Relaxed structures: C2/m CoGe(100) on C2/m CuAl(11-2)

3 cells of CoGe(100) on 1 of CuAl(11-2), with [011] along [1-10]; the film is strained by +4.8% and −4.9% in the plane and +0.7% along its normal. The learned potential PET-MAD placed the film on the substrate, for up to three pairs of terminations. DFT then relaxed up to 6 Å on each side of the interface, with the rest of the substrate held and the rest of the film rigid, and the same atoms of each slab alone.

The interface (25 Al, 36 Co, 25 Cu and 36 Ge atoms), relaxed in r2SCAN+rVV10:
122
Lattice="6.3022 0 0 0.0101 8.5358 0 0 0 43.2" pbc="T T F"
Cu 6.159 2.553 7.427
Cu 1.83 1.187 7.811
Al 1.92 3.657 7.966
Al 1.249 7.318 8.114
Al 3.72 8.312 8.171
Cu 3.179 5.827 8.256
Cu 3.994 2.217 8.521
Al 5.208 4.437 8.529
Al 6.101 0.803 9.078
Cu 5.325 6.84 9.106
Cu 1.034 5.375 9.591
Cu 3.105 4.062 10.172
Al 2.356 1.536 10.261
Al 3.083 6.561 10.589
Cu 4.448 0.136 10.736
Al 4.907 2.659 10.831
Cu 5.301 5.136 11.049
Al 0.378 7.273 11.139
Al 1.137 3.747 11.541
Cu 0.333 1.229 11.612
Cu 2.388 8.36 12.155
Al 3.638 4.455 12.706
Cu 4.421 6.973 12.679
Al 4.406 0.922 13.095
Cu 5.765 3.048 13.219
Al 6.196 5.558 13.382
Cu 0.324 8.068 13.545
Al 1.673 1.658 13.668
Cu 1.668 4.141 14.136
Al 2.432 6.637 14.065
Cu 3.696 2.796 14.615
Cu 5.743 1.368 15.134
Al 4.934 7.296 15.18
Al 5.713 3.835 15.729
Cu 0.779 5.912 15.787
Al 1.122 8.393 15.876
Cu 1.594 2.372 16.138
Al 3.64 0.882 16.249
Al 3.068 4.538 16.314
Cu 2.944 7.011 16.625
Cu 5.034 5.861 17.187
Al 5.906 1.564 17.637
Cu 0.992 4.236 17.705
Cu 3.397 2.528 18.008
Cu 2.078 0.35 18.077
Al 0.712 6.833 18.255
Al 4.427 7.969 18.698
Al 5.06 4.102 18.804
Cu 3.031 5.668 18.799
Al 1.409 2.317 19.35
Co 0.157 0.235 19.733
Co 5.368 6.156 20.02
Ge 1.074 4.87 20.181
Ge 5.023 1.999 20.343
Co 3.214 3.56 20.332
Ge 2.405 7.979 20.351
Co 4.455 0.009 21.425
Co 2.81 5.92 21.444
Co 0.685 2.844 21.509
Ge 4.823 4.577 21.721
Ge 0.286 7.196 21.682
Ge 2.756 1.743 21.797
Ge 1.649 4.414 22.918
Ge 5.804 1.529 22.988
Ge 3.636 7.267 23.142
Co 5.816 3.725 23.714
Co 1.52 6.527 23.718
Co 3.718 0.886 23.806
Co 1.608 2.287 23.804
Co 3.683 5.123 23.791
Co 5.777 7.963 23.756
Ge 1.567 0.143 24.578
Ge 3.691 3.01 24.613
Ge 5.757 5.841 24.62
Ge 4.738 0.134 25.867
Ge 0.54 2.979 25.867
Ge 2.644 5.825 25.867
Co 2.639 1.552 26.062
Co 4.743 4.398 26.062
Co 0.545 7.243 26.062
Co 0.28 1.021 27.251
Co 2.384 3.866 27.251
Co 4.488 6.712 27.251
Ge 4.481 2.442 27.45
Ge 0.283 5.287 27.45
Ge 2.387 8.133 27.45
Ge 1.364 2.418 28.718
Ge 3.468 5.263 28.718
Ge 5.572 8.108 28.718
Co 1.345 0.296 29.526
Co 5.548 1.716 29.524
Co 3.449 3.141 29.526
Co 1.35 4.561 29.524
Co 5.554 5.986 29.526
Co 3.455 7.406 29.524
Ge 3.434 1.016 30.33
Ge 5.538 3.862 30.33
Ge 1.34 6.707 30.33
Ge 0.312 0.991 31.597
Ge 2.416 3.836 31.597
Ge 4.52 6.681 31.597
Co 4.522 2.409 31.8
Co 0.324 5.254 31.8
Co 2.428 8.099 31.8
Co 2.162 1.862 32.942
Co 4.266 4.707 32.942
Co 0.068 7.552 32.942
Ge 4.25 0.442 33.159
Ge 0.052 3.287 33.159
Ge 2.156 6.132 33.159
Ge 1.137 0.413 34.49
Ge 3.241 3.258 34.49
Ge 5.345 6.104 34.49
Co 3.228 1.13 35.231
Co 1.091 2.577 35.153
Co 5.332 3.975 35.231
Co 3.195 5.423 35.153
Co 1.134 6.82 35.231
Co 5.299 8.268 35.153
Ge 5.333 1.839 35.873
Ge 1.135 4.684 35.873
Ge 3.239 7.529 35.873

The strained slab of C2/m CoGe(100) alone (36 Co and 36 Ge atoms), relaxed in r2SCAN+rVV10:
72
Lattice="6.3022 0 0 0.0101 8.5358 0 0 0 28.8" pbc="T T F"
Ge 4.861 2.218 6.587
Ge 0.694 5.056 6.571
Ge 2.792 7.908 6.577
Co 0.765 0.744 6.885
Co 2.832 3.606 6.91
Co 4.987 6.436 6.88
Co 4.71 0.186 7.814
Co 0.493 3.023 7.811
Co 2.628 5.89 7.812
Ge 2.606 1.607 8.036
Ge 4.718 4.463 8.028
Ge 0.519 7.303 8.034
Ge 5.795 1.578 9.306
Ge 1.614 4.414 9.276
Ge 3.705 7.271 9.306
Co 3.692 0.87 10.12
Co 1.593 2.293 10.111
Co 5.804 3.72 10.116
Co 3.699 5.139 10.109
Co 1.595 6.551 10.116
Co 5.803 7.985 10.111
Ge 1.576 0.162 10.93
Ge 3.68 3.013 10.931
Ge 5.779 5.859 10.934
Ge 4.739 0.151 12.202
Ge 0.541 2.996 12.202
Ge 2.645 5.841 12.202
Co 2.639 1.569 12.397
Co 4.743 4.414 12.397
Co 0.545 7.26 12.397
Co 0.281 1.038 13.586
Co 2.385 3.883 13.586
Co 4.489 6.728 13.586
Ge 4.482 2.458 13.785
Ge 0.284 5.304 13.785
Ge 2.388 8.149 13.785
Ge 1.364 2.434 15.053
Ge 3.468 5.279 15.053
Ge 5.573 8.125 15.053
Co 1.346 0.312 15.861
Co 5.549 1.732 15.859
Co 3.45 3.157 15.861
Co 1.351 4.578 15.859
Co 5.554 6.003 15.861
Co 3.455 7.423 15.859
Ge 3.435 1.033 16.665
Ge 5.539 3.878 16.665
Ge 1.341 6.723 16.665
Ge 0.312 1.007 17.932
Ge 2.417 3.852 17.932
Ge 4.521 6.698 17.932
Co 4.522 2.425 18.135
Co 0.324 5.27 18.135
Co 2.429 8.116 18.135
Co 2.162 1.878 19.277
Co 4.266 4.723 19.277
Co 0.068 7.569 19.277
Ge 4.251 0.458 19.494
Ge 0.053 3.303 19.494
Ge 2.157 6.149 19.494
Ge 1.138 0.429 20.825
Ge 3.242 3.275 20.825
Ge 5.346 6.12 20.825
Co 1.092 2.594 21.488
Co 3.196 5.439 21.488
Co 5.3 8.284 21.488
Co 3.228 1.146 21.566
Co 5.333 3.991 21.566
Co 1.135 6.837 21.566
Ge 5.334 1.855 22.208
Ge 1.136 4.7 22.208
Ge 3.24 7.546 22.208

The interface (25 Al, 36 Co, 25 Cu and 36 Ge atoms), relaxed in r2SCAN+rVV10:
122
Lattice="6.3022 0 0 0.0101 8.5358 0 0 0 43.2" pbc="T T F"
Al 3.729 8.333 7.51
Cu 3.199 5.82 7.624
Al 1.278 7.46 7.711
Al 1.531 3.224 7.918
Cu 3.858 2.219 8.017
Al 5.266 4.297 8.008
Al 6.042 1.057 8.318
Cu 5.325 6.798 8.483
Cu 1.033 5.372 8.975
Al 2.221 1.096 9.449
Cu 3.146 4.152 9.558
Al 3.09 6.616 9.95
Cu 4.483 0.145 10.092
Al 4.819 2.637 10.295
Cu 5.314 5.143 10.48
Al 0.372 7.294 10.516
Al 1.15 3.696 10.903
Cu 0.32 1.233 11.001
Cu 2.389 8.354 11.582
Al 3.626 4.461 12.113
Cu 4.427 6.976 12.071
Al 4.406 0.922 12.487
Cu 5.765 3.048 12.611
Al 6.196 5.558 12.774
Cu 0.324 8.068 12.937
Al 1.673 1.658 13.06
Al 2.45 6.661 13.449
Cu 1.668 4.144 13.477
Cu 3.695 2.725 14.041
Cu 5.733 1.335 14.607
Al 4.932 7.396 14.626
Al 5.714 3.824 14.986
Cu 0.764 6.016 15.094
Al 1.22 8.473 15.352
Cu 1.646 2.402 15.488
Al 3.016 4.545 15.556
Al 3.787 1.129 16.045
Cu 2.992 7.031 16.012
Cu 5.042 5.651 16.522
Cu 0.809 4.278 16.923
Al 6.237 1.795 17.172
Al 0.805 6.625 17.589
Cu 2.166 0.317 17.662
Cu 3.056 5.254 17.901
Al 2.285 2.913 18.119
Al 4.395 7.499 18.082
Cu 4.314 1.618 18.603
Al 5.264 4.108 18.619
Cu 0.1 0.096 19.01
Co 1.125 4.741 19.443
Cu 2.362 6.947 19.465
Co 0.18 2.38 19.835
Ge 2.249 1.204 20.068
Ge 3.32 4.452 20.27
Ge 6.239 6.644 20.265
Co 4.208 8.376 20.321
Co 5.476 4.719 21.213
Co 3.998 2.314 21.256
Co 1.561 7.973 21.441
Ge 5.865 0.855 21.615
Ge 1.296 3.499 21.553
Ge 3.759 6.608 21.66
Ge 2.745 0.797 22.813
Ge 0.523 6.455 22.862
Ge 4.684 3.622 23.048
Co 2.568 2.887 23.598
Co 0.535 4.343 23.611
Co 2.632 7.176 23.645
Co 0.574 0.092 23.682
Co 4.757 1.486 23.669
Co 4.763 5.78 23.662
Ge 0.501 2.225 24.511
Ge 2.622 5.044 24.458
Ge 4.735 7.905 24.485
Ge 3.686 2.195 25.748
Ge 5.79 5.04 25.748
Ge 1.592 7.885 25.748
Co 5.784 0.768 25.943
Co 1.586 3.613 25.943
Co 3.69 6.458 25.943
Co 3.425 0.236 27.132
Co 5.53 3.082 27.132
Co 1.331 5.927 27.132
Ge 1.324 1.657 27.331
Ge 3.428 4.503 27.331
Ge 5.532 7.348 27.331
Ge 4.509 1.633 28.6
Ge 0.311 4.478 28.6
Ge 2.415 7.323 28.6
Co 2.392 0.931 29.405
Co 0.293 2.356 29.408
Co 4.496 3.776 29.405
Co 2.397 5.201 29.408
Co 0.298 6.622 29.405
Co 4.501 8.047 29.408
Ge 0.278 0.232 30.212
Ge 2.382 3.077 30.212
Ge 4.486 5.922 30.212
Ge 3.457 0.206 31.478
Ge 5.561 3.051 31.478
Ge 1.363 5.896 31.478
Co 1.365 1.624 31.681
Co 3.469 4.469 31.681
Co 5.573 7.314 31.681
Co 5.307 1.077 32.823
Co 1.109 3.922 32.823
Co 3.213 6.767 32.823
Ge 3.197 2.502 33.04
Ge 5.302 5.347 33.04
Ge 1.103 8.193 33.04
Ge 0.084 2.474 34.371
Ge 2.188 5.319 34.371
Ge 4.293 8.164 34.371
Co 4.237 1.793 35.034
Co 0.038 4.638 35.034
Co 2.143 7.483 35.034
Co 0.071 0.345 35.112
Co 2.175 3.19 35.112
Co 4.279 6.035 35.112
Ge 2.176 1.054 35.755
Ge 4.281 3.899 35.755
Ge 0.082 6.744 35.755

The interface (25 Al, 36 Co, 25 Cu and 36 Ge atoms), relaxed in r2SCAN+rVV10:
122
Lattice="6.3022 0 0 0.0101 8.5358 0 0 0 43.2" pbc="T T F"
Cu 1.863 1.138 7.463
Al 1.709 3.488 7.842
Al 1.257 7.365 7.798
Al 3.765 8.29 7.794
Cu 3.208 5.741 7.899
Cu 3.946 2.247 8.174
Al 5.293 4.324 8.249
Al 6.083 1.038 8.595
Cu 5.335 6.806 8.737
Cu 1.04 5.389 9.209
Cu 3.118 4.082 9.844
Al 2.361 1.5 9.933
Al 3.103 6.582 10.202
Cu 4.489 0.141 10.34
Al 4.886 2.647 10.502
Cu 5.31 5.143 10.712
Al 0.384 7.286 10.761
Cu 0.33 1.224 11.249
Al 1.127 3.74 11.164
Cu 2.393 8.35 11.795
Al 3.638 4.455 12.345
Cu 4.432 6.975 12.316
Al 4.406 0.922 12.734
Cu 5.765 3.048 12.858
Al 6.196 5.558 13.021
Cu 0.324 8.068 13.183
Al 1.673 1.658 13.307
Cu 1.668 4.144 13.723
Al 2.45 6.661 13.696
Cu 3.693 2.746 14.261
Cu 5.742 1.353 14.848
Al 4.939 7.409 14.886
Al 5.696 3.821 15.215
Cu 0.759 5.973 15.339
Al 1.2 8.459 15.574
Cu 1.641 2.396 15.76
Al 2.989 4.534 15.856
Al 3.789 1.167 16.249
Cu 2.954 6.993 16.253
Cu 5.038 5.631 16.742
Cu 0.76 4.259 17.198
Al 6.299 1.758 17.551
Cu 2.144 0.297 17.827
Al 0.825 6.653 17.844
Al 4.525 7.656 18.002
Al 2.38 2.912 18.265
Cu 3.05 5.379 18.272
Cu 4.205 1.517 18.842
Al 5.24 4.216 18.85
Cu 0.165 8.454 19.302
Co 5.101 6.497 20.029
Co 1.866 1.4 20.061
Ge 1.365 5.196 20.104
Ge 3.176 7.957 20.166
Co 3.37 3.709 20.263
Ge 5.937 2.134 20.423
Co 5.831 4.284 21.36
Co 1.322 7.22 21.363
Co 3.922 1.412 21.452
Ge 3.736 5.559 21.68
Ge 5.56 8.236 21.698
Ge 1.793 2.964 21.756
Ge 2.551 0.045 22.837
Ge 0.563 5.697 22.94
Ge 4.818 2.832 22.995
Co 2.675 6.421 23.645
Co 2.676 2.125 23.75
Co 0.601 3.577 23.725
Co 4.784 4.968 23.728
Co 0.525 7.829 23.731
Co 4.694 0.654 23.755
Ge 0.545 1.425 24.526
Ge 2.696 4.274 24.556
Ge 4.784 7.077 24.585
Ge 3.703 1.431 25.82
Ge 5.807 4.276 25.82
Ge 1.609 7.122 25.82
Co 5.803 0.013 26.015
Co 1.605 2.858 26.015
Co 3.709 5.703 26.015
Co 1.859 0.544 27.204
Co 3.963 3.389 27.204
Co 6.067 6.234 27.204
Ge 6.065 1.968 27.403
Ge 1.867 4.814 27.403
Ge 3.971 7.659 27.403
Ge 2.88 1.993 28.671
Ge 4.984 4.838 28.671
Ge 0.786 7.683 28.671
Co 0.794 1.27 29.48
Co 4.997 2.695 29.477
Co 2.898 4.115 29.48
Co 0.799 5.54 29.477
Co 5.002 6.96 29.48
Co 2.903 8.385 29.477
Ge 5.007 0.549 30.283
Ge 0.809 3.394 30.283
Ge 2.913 6.239 30.283
Ge 1.827 0.574 31.55
Ge 3.932 3.42 31.55
Ge 6.036 6.265 31.55
Co 6.024 2.002 31.753
Co 1.826 4.847 31.753
Co 3.93 7.692 31.753
Co 2.082 2.549 32.895
Co 4.186 5.394 32.895
Co 6.29 8.239 32.895
Ge 4.192 1.124 33.112
Ge 6.296 3.969 33.112
Ge 2.097 6.814 33.112
Ge 1.002 1.152 34.443
Ge 3.106 3.997 34.443
Ge 5.21 6.843 34.443
Co 3.152 1.833 35.106
Co 5.256 4.678 35.106
Co 1.058 7.523 35.106
Co 5.214 0.435 35.184
Co 1.016 3.281 35.184
Co 3.12 6.126 35.184
Ge 5.212 2.572 35.826
Ge 1.014 5.417 35.826
Ge 3.118 8.262 35.826
